Relaxed structures: Fm-3m Cu(110) on Cmce Ta3I7(001)

12 cells of Cu(110) on 1 of Ta3I7(001), with [3-34] along [1-10]; the film is strained by +2.2% and −0.1% in the plane and −0.8% along its normal. The learned potential PET-MAD placed the film on the substrate, for up to three pairs of terminations. DFT then relaxed up to 6 Å on each side of the interface, with the rest of the substrate held and the rest of the film rigid, and the same atoms of each slab alone.

The strained slab of Fm-3m Cu(110) alone (Cu120), relaxed in r2SCAN+rVV10:
120
Lattice="10.5116 0 0 0.3796 10.5048 0 0 0 24" pbc="T T F"
Cu 8.962 0.638 6.487
Cu 4.613 1.513 6.487
Cu 0.265 2.389 6.487
Cu 6.429 3.264 6.487
Cu 2.08 4.14 6.487
Cu 8.244 5.015 6.487
Cu 3.896 5.89 6.487
Cu 10.059 6.766 6.487
Cu 5.711 7.641 6.487
Cu 1.363 8.517 6.487
Cu 7.526 9.392 6.487
Cu 3.178 10.267 6.487
Cu 0.624 0.2 7.599
Cu 6.788 1.076 7.599
Cu 2.439 1.951 7.599
Cu 8.603 2.826 7.599
Cu 4.255 3.702 7.599
Cu 10.418 4.577 7.599
Cu 6.07 5.453 7.599
Cu 1.722 6.328 7.599
Cu 7.885 7.203 7.599
Cu 3.537 8.079 7.599
Cu 9.7 8.954 7.599
Cu 5.352 9.83 7.599
Cu 8.962 0.638 8.909
Cu 4.613 1.513 8.909
Cu 0.265 2.388 8.909
Cu 6.428 3.264 8.909
Cu 2.08 4.139 8.909
Cu 8.244 5.015 8.909
Cu 3.895 5.89 8.909
Cu 10.059 6.765 8.909
Cu 5.711 7.641 8.909
Cu 1.362 8.516 8.909
Cu 7.526 9.392 8.909
Cu 3.178 10.267 8.909
Cu 0.624 0.199 10.132
Cu 6.787 1.075 10.132
Cu 2.439 1.95 10.132
Cu 8.602 2.825 10.132
Cu 4.254 3.701 10.132
Cu 10.417 4.576 10.132
Cu 6.069 5.452 10.132
Cu 1.721 6.327 10.132
Cu 7.884 7.202 10.132
Cu 3.536 8.078 10.132
Cu 9.7 8.953 10.132
Cu 5.351 9.829 10.132
Cu 8.961 0.637 11.384
Cu 4.612 1.512 11.384
Cu 0.264 2.387 11.384
Cu 6.428 3.263 11.384
Cu 2.079 4.138 11.384
Cu 8.243 5.014 11.384
Cu 3.895 5.889 11.384
Cu 10.058 6.764 11.384
Cu 5.71 7.64 11.384
Cu 1.362 8.515 11.384
Cu 7.525 9.39 11.384
Cu 3.177 10.266 11.384
Cu 0.623 0.199 12.617
Cu 6.786 1.074 12.617
Cu 2.438 1.949 12.617
Cu 8.601 2.825 12.617
Cu 4.253 3.7 12.617
Cu 10.417 4.575 12.617
Cu 6.068 5.451 12.617
Cu 1.72 6.326 12.617
Cu 7.883 7.202 12.617
Cu 3.535 8.077 12.617
Cu 9.699 8.953 12.617
Cu 5.351 9.828 12.617
Cu 8.961 0.637 13.844
Cu 4.613 1.512 13.844
Cu 0.265 2.388 13.844
Cu 6.428 3.263 13.844
Cu 2.08 4.138 13.844
Cu 8.243 5.014 13.844
Cu 3.895 5.889 13.844
Cu 10.059 6.765 13.844
Cu 5.71 7.64 13.844
Cu 1.362 8.515 13.844
Cu 7.526 9.391 13.844
Cu 3.177 10.266 13.844
Cu 0.627 0.203 15.063
Cu 6.79 1.078 15.063
Cu 2.442 1.954 15.063
Cu 8.605 2.829 15.063
Cu 4.257 3.705 15.063
Cu 10.421 4.58 15.063
Cu 6.072 5.455 15.063
Cu 1.724 6.331 15.063
Cu 7.888 7.206 15.063
Cu 3.539 8.082 15.063
Cu 9.703 8.957 15.063
Cu 5.355 9.832 15.063
Cu 8.963 0.638 16.359
Cu 4.614 1.514 16.359
Cu 0.266 2.389 16.359
Cu 6.429 3.265 16.359
Cu 2.081 4.14 16.359
Cu 8.245 5.016 16.359
Cu 3.897 5.891 16.359
Cu 10.06 6.766 16.359
Cu 5.712 7.642 16.359
Cu 1.363 8.517 16.359
Cu 7.527 9.393 16.359
Cu 3.179 10.268 16.359
Cu 0.624 0.2 17.468
Cu 6.787 1.075 17.468
Cu 2.439 1.951 17.468
Cu 8.602 2.826 17.468
Cu 4.254 3.702 17.468
Cu 10.418 4.577 17.468
Cu 6.069 5.452 17.468
Cu 1.721 6.328 17.468
Cu 7.885 7.203 17.468
Cu 3.536 8.079 17.468
Cu 9.7 8.954 17.468
Cu 5.351 9.829 17.468
